Relaxed structures from a DFT study of Se on Sb's site at the intrinsic stacking fault on (111) in InSb (F-43m)

They can include metastable forms, forms that only their symmetry keeps from distorting, and reference structures, such as a clean host or a free molecule. Many lattices were held, and may come from another functional. Learned potentials proposed many of the starting structures, and made any amorphous part.

A periodic cell with the fault and a point defect at one site (60 In, 59 Sb and 1 Se atoms, charge +1), relaxed in r2SCAN:
120
Lattice="13.928 -8.0413 0 0 16.0826 0 0 0 18.9736" pbc="T T T"
In 11.614 -4.025 0.009
In 4.647 -0.003 -0.001
In 2.321 4.027 -0.001
In 6.955 4.016 0.008
In 13.923 8.039 0
In 2.321 12.072 0.009
Sb 6.965 -4.022 2.822
Sb 4.644 -0.001 2.843
Sb 9.288 0 2.822
Sb 13.927 0.003 2.822
Sb 2.321 4.024 2.843
Sb 11.604 4.019 2.821
Sb 4.643 8.045 2.821
Sb 9.282 8.041 2.821
Sb 13.925 8.04 2.843
Sb 11.619 -4.028 2.854
Sb 6.95 4.014 2.853
Sb 2.321 12.078 2.854
In 2.321 -1.32 3.8
In 6.972 -1.344 3.762
In 11.61 -1.338 3.769
In 0.017 2.671 3.8
In 4.626 2.672 3.799
In 9.285 2.677 3.768
In 13.924 2.683 3.769
In 2.322 6.711 3.762
In 6.961 6.704 3.768
In 11.598 6.697 3.762
In 4.646 10.724 3.769
In 9.285 10.719 3.769
Sb 6.975 -1.347 6.605
Sb 11.606 -1.334 6.615
Sb 9.289 2.679 6.615
Sb 13.922 2.677 6.615
Sb 2.321 6.715 6.605
Sb 6.964 6.706 6.615
Sb 11.595 6.695 6.605
Sb 4.647 10.719 6.615
Sb 9.279 10.72 6.615
Sb 13.923 -5.358 6.665
Sb 4.645 2.683 6.664
Sb 2.32 14.739 6.664
In 4.663 -2.685 7.557
In 9.294 -2.685 7.563
In 2.32 1.341 7.594
In 6.979 1.326 7.557
In 11.605 1.341 7.577
In 0.005 5.382 7.557
In 4.637 5.382 7.557
In 9.277 5.357 7.563
In 13.907 5.355 7.557
In 2.321 9.392 7.563
In 6.963 9.381 7.577
In 11.59 9.367 7.557
Sb 9.297 -2.688 10.417
Sb 4.651 -2.643 10.411
Se 2.317 1.341 10.43
Sb 6.934 1.314 10.412
Sb 11.605 1.34 10.432
Sb 4.605 5.35 10.412
Sb 0.036 5.351 10.411
Sb 9.272 5.353 10.417
Sb 13.918 5.399 10.411
Sb 2.32 9.396 10.417
Sb 6.963 9.381 10.432
Sb 11.634 9.355 10.411
In 9.306 -5.366 11.381
In 6.985 -1.353 11.399
In 11.62 -1.358 11.381
In 2.32 -1.322 11.368
In 0.014 2.672 11.368
In 4.626 2.672 11.37
In 9.261 2.675 11.381
In 2.32 6.727 11.399
In 6.947 6.684 11.381
In 11.582 6.688 11.399
In 0.006 10.743 11.381
In 4.634 10.743 11.381
Sb 9.29 -5.363 14.231
Sb 2.321 -1.311 14.22
Sb 6.976 -1.348 14.245
Sb 11.612 -1.343 14.231
Sb 0.024 2.666 14.22
Sb 4.618 2.667 14.221
Sb 9.279 2.678 14.231
Sb 2.321 6.716 14.245
Sb 6.959 6.698 14.231
Sb 11.595 6.694 14.245
Sb 0 10.728 14.231
Sb 4.643 10.728 14.231
In 11.61 -6.704 15.17
In 4.643 -2.674 15.17
In 9.301 -2.688 15.191
In 2.321 1.341 15.221
In 6.96 1.336 15.171
In 11.606 1.341 15.173
In 0.005 5.359 15.17
In 4.637 5.36 15.171
In 9.272 5.353 15.191
In 2.322 9.399 15.191
In 6.964 9.381 15.173
In 0 13.407 15.17
Sb 11.612 -6.698 18.016
Sb 4.635 -2.677 18.016
Sb 9.293 -2.685 18.031
Sb 6.957 1.343 18.016
Sb 11.606 1.34 18.013
Sb -0.001 5.354 18.016
Sb 4.642 5.354 18.016
Sb 9.276 5.356 18.031
Sb 2.321 9.391 18.031
Sb 6.964 9.382 18.013
Sb 0.005 13.406 18.016
Sb 2.321 1.34 18.05
In 6.961 -4.02 18.954
In 9.284 0.002 18.954
In 11.608 4.021 18.954
In -0.001 8.039 18.954
In 4.643 8.04 18.954
In 9.286 8.043 18.953

A periodic cell with the fault and a point defect at one site (60 In, 59 Sb and 1 Se atoms, charge +1), relaxed in r2SCAN:
120
Lattice="13.928 -8.0413 0 0 16.0826 0 0 0 18.9736" pbc="T T T"
In 11.602 -4.018 0.004
In 4.642 -0.014 0.006
In 13.924 0.004 0.003
In 2.309 4.028 0.006
In 6.977 4.029 0.005
In 11.612 4.022 0.004
In 9.289 8.045 0.004
In 2.32 12.057 0.004
In 6.965 12.057 0.004
Sb 6.963 -4.02 2.841
Sb 11.607 -4.021 2.841
Sb 0.011 0.007 2.81
Sb 4.642 -0.001 2.842
Sb 9.273 0.007 2.811
Sb 2.319 4.021 2.842
Sb 6.965 4.022 2.841
Sb 11.606 4.02 2.841
Sb 0 8.041 2.841
Sb 4.642 8.028 2.811
Sb 9.284 8.041 2.841
Sb 2.321 12.063 2.841
In 9.285 -5.361 3.78
In 2.317 -1.337 3.784
In 6.967 -1.336 3.784
In 11.595 -1.334 3.764
In 0 2.676 3.784
In 4.642 2.681 3.772
In 9.284 2.676 3.783
In 2.326 6.703 3.784
In 6.959 6.703 3.784
In 11.617 6.708 3.764
In 0 10.722 3.78
In 4.642 10.709 3.763
Sb 9.284 -5.361 6.622
Sb 2.319 -1.331 6.63
Sb 6.964 -1.331 6.63
Sb 11.598 -1.335 6.609
Sb 0.006 2.675 6.63
Sb 4.642 2.68 6.621
Sb 9.276 2.675 6.63
Sb 2.328 6.697 6.63
Sb 6.954 6.697 6.63
Sb 11.614 6.706 6.609
Sb -0.001 10.721 6.622
Sb 4.642 10.713 6.609
In 13.921 -2.677 7.548
In 9.291 5.365 7.548
In 4.641 13.395 7.548
In 11.605 -6.7 7.566
In 9.285 -2.68 7.566
In 2.335 1.349 7.593
In 6.949 1.348 7.593
In 11.605 1.341 7.566
In 4.642 5.345 7.593
In 2.321 9.382 7.566
In 6.964 9.381 7.566
In 0 13.402 7.566
Sb 9.285 -2.683 10.422
Sb 13.914 -2.674 10.406
Sb 11.608 1.339 10.422
Sb 9.296 5.367 10.406
Sb 13.925 5.36 10.422
Sb 2.318 9.385 10.422
Sb 6.963 9.384 10.422
Sb 11.603 9.381 10.422
Sb 4.641 13.388 10.406
Sb 2.316 1.338 10.47
Sb 6.965 1.339 10.469
Sb 4.641 5.366 10.469
In 13.91 -5.345 11.364
In 6.956 -1.362 11.364
In 11.598 -1.338 11.375
In 4.639 2.681 11.398
In 9.299 2.696 11.364
In 13.925 2.681 11.377
In 2.297 6.706 11.364
In 6.984 6.706 11.364
In 11.61 6.704 11.375
In 4.64 10.714 11.375
In 9.284 10.721 11.377
In 2.326 14.72 11.364
Sb 9.285 -5.361 14.233
Sb 2.355 -1.329 14.218
Sb 6.928 -1.33 14.218
Sb 11.594 -1.333 14.229
Sb 0.025 2.706 14.218
Se 4.641 2.682 14.231
Sb 9.258 2.705 14.218
Sb 2.311 6.667 14.218
Sb 6.971 6.666 14.218
Sb 11.618 6.708 14.229
Sb 0 10.722 14.233
Sb 4.643 10.709 14.229
In 11.625 -6.694 15.183
In 9.27 -2.667 15.183
In 13.907 -2.669 15.199
In 6.95 1.347 15.168
In 11.588 1.348 15.182
In 2.336 1.35 15.167
In 4.64 5.345 15.167
In 9.304 5.373 15.199
In 2.325 9.363 15.183
In 6.961 9.363 15.183
In 0.014 13.415 15.183
In 4.641 13.38 15.199
Sb 11.608 -6.695 18.022
Sb 9.278 -2.681 18.022
Sb 13.92 -2.676 18.034
Sb 11.603 1.346 18.022
Sb 2.352 1.359 18.007
Sb 6.932 1.359 18.008
Sb 4.642 5.325 18.007
Sb 9.294 5.366 18.033
Sb 2.317 9.377 18.022
Sb 6.967 9.376 18.022
Sb 0.006 13.401 18.022
Sb 4.642 13.393 18.034
In 0.01 0.007 18.938
In 9.274 0.006 18.939
In 4.642 8.03 18.939

A periodic cell with the fault and a point defect at one site (60 In, 59 Sb and 1 Se atoms, charge +1), relaxed in r2SCAN:
120
Lattice="13.928 -8.0413 0 0 16.0826 0 0 0 18.9736" pbc="T T T"
In 4.643 0.018 0.01
In 2.337 4.012 0.01
In 6.947 4.011 0.009
Sb 11.601 -4.02 2.826
Sb 9.293 -0.004 2.824
Sb 13.925 0.005 2.826
Sb 11.611 4.021 2.827
Sb 4.643 8.05 2.824
Sb 9.287 8.046 2.826
Sb 13.92 8.037 2.825
Sb 2.318 12.058 2.826
Sb 6.966 12.058 2.827
Sb 4.642 -0.001 2.87
Sb 2.319 4.022 2.87
Sb 6.965 4.021 2.87
In 9.285 -5.36 3.783
In 13.913 -5.369 3.764
In 6.978 -1.347 3.763
In 11.612 -1.343 3.771
In 4.642 2.682 3.8
In 9.299 2.672 3.764
In 2.322 6.718 3.763
In 6.964 6.718 3.764
In 11.601 6.698 3.771
In 0 10.723 3.783
In 4.643 10.728 3.77
In 2.307 14.735 3.764
Sb 9.285 -5.361 6.628
Sb 2.351 -1.326 6.606
Sb 6.933 -1.328 6.606
Sb 11.595 -1.333 6.613
Sb 0.026 2.701 6.606
Se 4.64 2.682 6.623
Sb 9.258 2.701 6.606
Sb 2.316 6.669 6.606
Sb 6.967 6.668 6.607
Sb 11.617 6.707 6.613
Sb 0 10.723 6.628
Sb 4.643 10.71 6.613
In 11.627 -6.698 7.578
In 9.273 -2.664 7.577
In 13.909 -2.669 7.582
In 6.948 1.349 7.567
In 11.586 1.345 7.577
In 2.336 1.35 7.567
In 4.641 5.343 7.566
In 9.303 5.372 7.583
In 2.33 9.364 7.578
In 6.956 9.363 7.578
In 0.012 13.419 7.578
In 4.641 13.382 7.582
Sb 11.61 -6.702 10.428
Sb 9.282 -2.677 10.427
Sb 13.92 -2.676 10.428
Sb 11.602 1.34 10.427
Sb 2.344 1.354 10.417
Sb 6.939 1.355 10.417
Sb 4.642 5.333 10.416
Sb 9.291 5.365 10.428
Sb 2.322 9.378 10.428
Sb 6.961 9.379 10.428
Sb 0.001 13.407 10.428
Sb 4.642 13.394 10.428
In 9.285 -5.361 11.375
In 2.326 -1.34 11.369
In 6.958 -1.339 11.368
In 11.6 -1.338 11.389
In 0.002 2.685 11.369
In 4.64 2.681 11.423
In 9.282 2.683 11.368
In 13.927 2.681 11.376
In 2.318 6.696 11.368
In 6.965 6.697 11.368
In 11.609 6.703 11.39
In 4.64 10.716 11.389
Sb 9.285 -5.36 14.227
Sb 2.32 -1.334 14.226
Sb 6.965 -1.335 14.225
Sb 11.616 -1.344 14.241
Sb 0.005 2.677 14.225
Sb 9.281 2.677 14.225
Sb 2.326 6.7 14.225
Sb 6.959 6.699 14.225
Sb 11.598 6.697 14.242
Sb 0 10.722 14.227
Sb 4.644 10.732 14.241
Sb 4.643 2.681 14.262
In 11.607 -6.7 15.17
In 4.642 -2.666 15.184
In 9.287 -2.679 15.17
In 2.317 1.338 15.187
In 6.97 1.337 15.185
In 11.607 1.341 15.17
In 0.013 5.354 15.184
In 4.642 5.368 15.186
In 9.274 5.354 15.184
In 2.323 9.382 15.17
In 6.964 9.381 15.17
In 0 13.402 15.17
Sb 4.643 -2.666 18.034
Sb 9.287 -2.681 18.014
Sb 2.318 1.339 18.031
Sb 6.966 1.338 18.03
Sb 11.608 1.34 18.014
Sb 0.012 5.354 18.034
Sb 4.642 5.364 18.03
Sb 9.272 5.353 18.034
Sb 13.926 5.359 18.014
Sb 2.321 9.383 18.014
Sb 6.964 9.384 18.014
Sb 11.604 9.381 18.014
In 6.966 -4.018 18.957
In 11.607 -4.023 18.956
In 9.292 -0.003 18.957
In 11.606 4.019 18.957
In 0.003 8.043 18.957
In 4.643 8.049 18.957
In 9.283 8.042 18.956
In 13.921 8.037 18.957
In 2.32 12.064 18.956

A periodic cell with the fault and a point defect at one site (60 In, 59 Sb and 1 Se atoms, charge +1), relaxed in r2SCAN:
120
Lattice="13.928 -8.0413 0 0 16.0826 0 0 0 18.9736" pbc="T T T"
In 6.95 -4.008 -0.001
In 11.589 -4.012 0.006
In 9.268 0.006 -0.001
In 6.979 4.03 0.006
In 11.618 4.033 0
In 0.004 8.024 -0.001
In 4.638 8.024 -0.001
In 9.302 8.046 0
In 2.32 12.044 0.006
Sb 11.598 -4.017 2.839
Sb 0.03 0.018 2.823
Sb 4.609 0.018 2.822
Sb 9.28 0.005 2.835
Sb 13.923 -0.006 2.835
Sb 2.32 3.983 2.822
Sb 6.971 4.025 2.839
Sb 11.612 4.021 2.836
Sb 4.644 8.035 2.835
Sb 9.287 8.047 2.836
Sb 2.32 12.053 2.84
Sb 6.956 12.062 2.835
In 9.28 -5.358 3.786
In 13.913 -5.353 3.791
In 6.951 -1.334 3.757
In 11.601 -1.338 3.786
In 4.656 2.689 3.79
In 9.289 2.682 3.786
In 2.32 6.688 3.757
In 6.967 6.704 3.786
In 11.616 6.707 3.757
In -0.001 10.717 3.786
In 4.642 10.716 3.786
In 2.32 14.726 3.791
Sb 9.284 -5.36 6.626
Sb 13.926 -5.361 6.629
Sb 6.95 -1.334 6.607
Sb 11.606 -1.34 6.626
Sb 4.644 2.681 6.628
Sb 9.284 2.681 6.626
Sb 2.32 6.686 6.607
Sb 6.964 6.7 6.626
Sb 11.619 6.708 6.608
Sb -0.001 10.72 6.626
Sb 4.642 10.721 6.626
Sb 2.32 14.741 6.628
In 11.605 -6.7 7.578
In 4.641 -2.68 7.578
In 9.276 -2.675 7.558
In 2.321 1.34 7.564
In 6.963 1.34 7.578
In 11.605 1.34 7.571
In -0.001 5.36 7.578
In 4.642 5.36 7.578
In 9.295 5.366 7.558
In 2.321 9.371 7.558
In 6.963 9.381 7.571
In 0.001 13.401 7.578
Sb 11.613 -6.698 10.436
Sb 4.635 -2.677 10.436
Sb 9.281 -2.679 10.414
Sb 2.32 1.34 10.422
Sb 6.956 1.344 10.435
Sb 11.606 1.34 10.423
Sb -0.001 5.353 10.436
Sb 4.642 5.353 10.435
Sb 9.287 5.362 10.414
Sb 2.32 9.377 10.414
Sb 6.963 9.382 10.424
Sb 0.006 13.406 10.436
In 9.284 -5.359 11.368
In 2.32 -1.326 11.395
In 6.963 -1.341 11.369
In 11.601 -1.342 11.367
In 0.012 2.672 11.394
In 4.627 2.672 11.394
In 9.285 2.682 11.367
In 2.32 6.701 11.37
In 6.965 6.701 11.367
In 11.603 6.699 11.37
In 0.001 10.72 11.367
In 4.638 10.718 11.368
Sb 9.28 -5.357 14.225
Sb 6.971 -1.344 14.225
Sb 11.602 -1.337 14.225
Sb 9.288 2.684 14.225
Sb 2.321 6.709 14.225
Sb 6.968 6.704 14.225
Sb 11.601 6.698 14.225
Sb 0 10.716 14.225
Sb 4.642 10.717 14.225
Sb 13.925 -5.359 14.268
Sb 2.321 -1.341 14.269
Sb 4.644 2.682 14.269
In 4.657 -2.688 15.165
In 9.29 -2.682 15.177
In 2.321 1.341 15.198
In 6.978 1.332 15.165
In 11.605 1.342 15.177
In -0.001 5.378 15.165
In 4.643 5.379 15.165
In 9.282 5.36 15.176
In 13.914 5.351 15.165
In 2.322 9.387 15.176
In 6.964 9.381 15.177
In 11.591 9.375 15.165
Sb 11.63 -6.682 18.007
Sb 9.273 -2.674 18.019
Sb 13.921 -2.712 18.007
Se 2.317 1.341 18.019
Sb 11.606 1.341 18.022
Sb 6.938 1.36 18.007
Sb 4.646 5.329 18.007
Sb 9.294 5.367 18.018
Sb 2.321 9.369 18.019
Sb 6.964 9.381 18.022
Sb 0.028 13.414 18.007
Sb 4.611 13.413 18.007
In 0.013 0.009 18.96
In 4.628 0.007 18.959
In 2.319 4.004 18.959

A periodic cell with the fault and a point defect at one site (60 In, 59 Sb and 1 Se atoms, charge +1), relaxed in r2SCAN:
120
Lattice="13.928 -8.0413 0 0 16.0826 0 0 0 18.9736" pbc="T T T"
In 13.926 -8.04 0.015
Se 13.924 -8.039 2.834
Sb 11.601 -4.052 2.818
Sb 6.951 -4.013 2.828
Sb 4.616 0.021 2.818
Sb 9.285 0.001 2.836
Sb 2.324 3.989 2.818
Sb 6.974 4.027 2.828
Sb 11.635 4.034 2.818
Sb -0.001 8.029 2.828
Sb 4.642 8.042 2.836
Sb 9.31 8.062 2.818
Sb 2.29 12.075 2.818
In 9.267 -5.35 3.788
In 13.926 -5.376 3.772
In 11.611 -1.357 3.784
In 2.306 -1.332 3.773
In 6.945 -1.333 3.784
In 4.658 2.692 3.789
In 9.298 2.694 3.785
In 13.926 2.662 3.789
In 2.317 6.683 3.784
In 6.982 6.707 3.785
In 11.62 6.711 3.772
In 4.628 10.735 3.784
Sb 9.278 -5.357 6.624
Sb 2.289 -1.322 6.611
Sb 6.96 -1.334 6.623
Sb 11.602 -1.345 6.624
Sb -0.001 2.645 6.611
Sb 4.649 2.684 6.625
Sb 9.291 2.68 6.624
Sb 2.325 6.696 6.623
Sb 6.966 6.708 6.624
Sb 11.637 6.719 6.611
Sb -0.001 10.715 6.625
Sb 4.635 10.722 6.623
In 4.632 -2.674 7.548
In 0 5.35 7.548
In 9.295 5.367 7.548
In 11.592 -6.692 7.585
In 9.28 -2.68 7.579
In 2.335 1.349 7.585
In 6.966 1.345 7.58
In 11.609 1.336 7.58
In 4.647 5.361 7.58
In 2.319 9.378 7.579
In 6.961 9.387 7.579
In -0.001 13.386 7.585
Sb 11.606 -6.701 10.434
Sb 4.632 -2.675 10.408
Sb 9.281 -2.684 10.431
Sb 2.32 1.34 10.434
Sb 6.962 1.345 10.431
Sb 11.611 1.339 10.431
Sb -0.001 5.349 10.408
Sb 4.645 5.357 10.431
Sb 9.294 5.367 10.408
Sb 2.315 9.38 10.431
Sb 6.965 9.387 10.431
Sb -0.001 13.402 10.434
In 9.286 -5.363 11.391
In 13.926 -5.363 11.381
In 2.319 -1.34 11.381
In 6.956 -1.34 11.367
In 11.607 -1.346 11.367
In 4.639 2.679 11.392
In 9.288 2.685 11.367
In 2.317 6.695 11.367
In 6.969 6.702 11.367
In 11.606 6.701 11.381
In -0.001 10.724 11.392
In 4.637 10.726 11.367
Sb 2.323 -1.341 14.238
Sb 6.965 -1.343 14.223
Sb 11.609 -1.338 14.223
Sb 0 2.683 14.238
Sb 9.282 2.682 14.223
Sb 2.319 6.704 14.223
Sb 6.964 6.699 14.223
Sb 11.605 6.7 14.237
Sb 4.646 10.723 14.223
Sb 9.297 -5.367 14.25
Sb 4.631 2.674 14.251
Sb 0 10.736 14.251
In 11.624 -6.71 15.194
In 4.648 -2.683 15.171
In 9.289 -2.678 15.168
In 2.305 1.331 15.195
In 6.965 1.337 15.168
In 11.603 1.343 15.168
In 0 5.367 15.171
In 4.639 5.364 15.168
In 9.281 5.359 15.17
In 2.326 9.384 15.168
In 6.964 9.378 15.168
In 0.001 13.422 15.195
Sb 4.649 -2.684 18.014
Sb 9.282 -2.675 18.014
Sb 6.968 1.341 18.014
Sb 11.603 1.336 18.014
Sb 0 5.37 18.014
Sb 4.645 5.366 18.014
Sb 9.277 5.357 18.014
Sb 2.323 9.378 18.014
Sb 6.958 9.382 18.014
Sb 11.604 -6.7 18.057
Sb 2.321 1.341 18.058
Sb -0.001 13.402 18.057
In 6.969 -4.024 18.962
In 11.606 -4.004 18.952
In 4.656 -0.007 18.951
In 9.285 0.001 18.969
In 2.321 4.037 18.952
In 6.958 4.018 18.961
In 11.592 4.013 18.952
In -0.001 8.048 18.961
In 4.642 8.042 18.969
In 9.27 8.034 18.952
In 2.335 12.055 18.952
